Relaxed surfaces of SnPb3AuCsRb2 (Pmn21)

Miller indices refer to the conventional cell with roughly a = 12.7 Å, b = 6.8 Å, c = 7.5 Å. A slab's termination, or an adsorbate's site, needn't be the most stable one. Unless it was free, the lattice is the bulk crystal's, which may come from another functional.

A (100) slab (2 Au, 2 Cs, 6 Pb, 4 Rb and 2 Sn atoms), relaxed in r2SCAN+rVV10:
16
Lattice="6.8104 0 0 0 7.3997 0 0 0 29.3568" pbc="T T F"
Rb 5.813 0.103 8.338
Pb 2.357 0.056 9.86
Cs 3.743 3.706 11.39
Pb 0.324 5.714 11.39
Au 4.781 0.079 11.489
Sn 0.326 1.572 11.489
Pb 2.332 7.368 13.072
Rb 1.1 3.653 14.588
Rb 5.71 7.353 14.769
Pb 4.479 3.668 16.285
Au 2.03 3.779 17.868
Sn 6.485 5.272 17.868
Cs 3.068 0.006 17.967
Pb 6.487 2.014 17.967
Pb 4.453 3.755 19.497
Rb 0.998 3.802 21.019

A (100) slab (2 Au, 2 Cs, 6 Pb, 4 Rb and 2 Sn atoms), relaxed in r2SCAN+rVV10:
16
Lattice="6.8104 0 0 0 7.3997 0 0 0 28.947" pbc="T T F"
Rb 5.782 7.347 8.407
Pb 4.344 3.73 9.636
Au 1.978 3.802 11.247
Pb 6.425 2.101 11.252
Sn 6.414 5.236 11.272
Cs 2.881 0.026 11.731
Pb 4.384 3.722 12.898
Rb 5.789 7.385 14.404
Rb 1.022 3.685 14.543
Pb 2.427 0.022 16.049
Cs 3.929 3.726 17.216
Au 4.833 0.102 17.7
Sn 0.396 1.536 17.675
Pb 0.385 5.801 17.695
Pb 2.467 0.03 19.311
Rb 1.028 3.648 20.54

A (101) slab (4 Au, 4 Cs, 12 Pb, 8 Rb and 4 Sn atoms), relaxed in r2SCAN+rVV10 with the first 12 atoms held:
32
Lattice="6.8104 0 0 0 14.7607 0 0 0 27.6727" pbc="T T F"
Rb 5.698 0.848 11.494
Rb 1.112 8.229 11.494
Cs 3.829 5.576 13.08
Cs 2.981 12.956 13.08
Rb 1.112 2.881 14.593
Rb 5.698 10.261 14.593
Pb 0.306 6.604 14.854
Pb 6.505 13.984 14.854
Pb 4.477 1.453 15.472
Pb 2.333 8.834 15.472
Au 2.064 0.084 16.34
Au 4.746 7.465 16.34
Rb 5.61 6.609 8.238
Rb 1.201 13.989 8.238
Pb 0.251 2.985 8.58
Pb 6.559 10.366 8.58
Pb 2.307 5.14 9.248
Pb 4.504 12.521 9.248
Au 4.715 3.798 10.127
Au 2.095 11.179 10.127
Pb 2.301 2.319 10.815
Pb 4.509 9.7 10.815
Sn 0.287 4.508 11.383
Sn 6.523 11.889 11.383
Pb 2.341 6.021 17.112
Pb 4.469 13.402 17.112
Sn 6.48 0.81 17.68
Sn 0.33 8.191 17.68
Rb 5.794 4.585 17.773
Rb 1.016 11.965 17.773
Cs 3.015 1.852 19.185
Cs 3.796 9.232 19.185

A (201) slab (6 Au, 6 Cs, 18 Pb, 12 Rb and 6 Sn atoms), relaxed in r2SCAN+rVV10 with the first 28 atoms held:
48
Lattice="6.8104 0 0 0 19.5486 0 0 0 33.4561" pbc="T T F"
Rb 5.698 18.945 13.025
Cs 3.829 14.022 13.13
Au 2.064 4.3 13.174
Rb 5.698 9.036 13.18
Sn 6.503 5.406 14.129
Pb 2.333 17.884 14.323
Pb 4.477 3.193 14.358
Pb 0.306 15.574 14.469
Rb 1.112 11.971 15.442
Cs 2.981 7.049 15.547
Rb 1.112 2.063 15.597
Au 4.746 16.875 15.591
Sn 0.307 17.981 16.546
Pb 4.477 10.911 16.74
Pb 2.333 15.768 16.775
Pb 6.505 8.601 16.886
Rb 5.698 4.998 17.859
Cs 3.829 0.076 17.964
Au 2.064 9.902 18.009
Rb 5.698 14.638 18.014
Sn 6.503 11.008 18.963
Pb 2.333 3.938 19.158
Pb 4.477 8.795 19.193
Pb 0.306 1.628 19.304
Rb 1.112 17.573 20.276
Au 4.746 2.928 20.426
Rb 1.112 7.665 20.432
Cs 2.981 12.651 20.382
Rb 5.8 13.134 8.286
Pb 2.375 12.262 9.578
Pb 0.325 9.973 9.701
Rb 1.173 6.368 10.549
Au 4.769 11.292 10.873
Sn 0.343 12.419 11.778
Pb 4.484 5.301 11.919
Pb 6.517 3.006 12.025
Pb 2.34 10.154 12.029
Sn 0.343 4.029 21.449
Pb 2.349 1.798 21.621
Pb 4.43 16.484 21.603
Pb 6.429 14.16 21.802
Cs 3.846 5.608 22.491
Rb 5.788 0.693 22.737
Au 1.957 15.532 22.905
Sn 6.404 16.651 23.895
Pb 4.382 14.429 24.09
Cs 2.958 18.162 24.949
Rb 0.933 13.236 25.154

A (001) slab (4 Au, 4 Cs, 12 Pb, 8 Rb and 4 Sn atoms), relaxed in r2SCAN+rVV10 with the first 14 atoms held:
32
Lattice="6.8104 0 0 0 12.7719 0 0 0 30.6582" pbc="T T F"
Pb 2.333 1.62 13.543
Rb 5.698 3.295 13.497
Cs 2.981 6.386 13.54
Rb 5.698 9.476 13.497
Pb 2.333 11.152 13.543
Au 4.746 0 13.608
Sn 0.307 0 15.068
Pb 6.505 6.386 15.59
Cs 3.829 0 17.24
Rb 1.112 3.091 17.197
Pb 4.477 4.766 17.243
Pb 4.477 8.006 17.243
Rb 1.112 9.681 17.197
Au 2.064 6.386 17.307
Pb 6.383 6.386 8.259
Rb 0.975 3.234 9.727
Rb 0.975 9.538 9.727
Pb 4.375 4.777 9.937
Pb 4.375 7.995 9.937
Cs 3.872 0 10.127
Au 1.951 6.386 10.07
Sn 6.399 6.386 11.499
Pb 0.349 0 11.86
Sn 6.471 6.386 18.802
Pb 0.38 0 19.113
Cs 2.947 6.386 20.698
Au 4.825 0 20.794
Pb 2.398 1.606 20.819
Pb 2.398 11.166 20.819
Rb 5.822 3.172 20.986
Rb 5.822 9.6 20.986
Sn 0.364 0 22.344
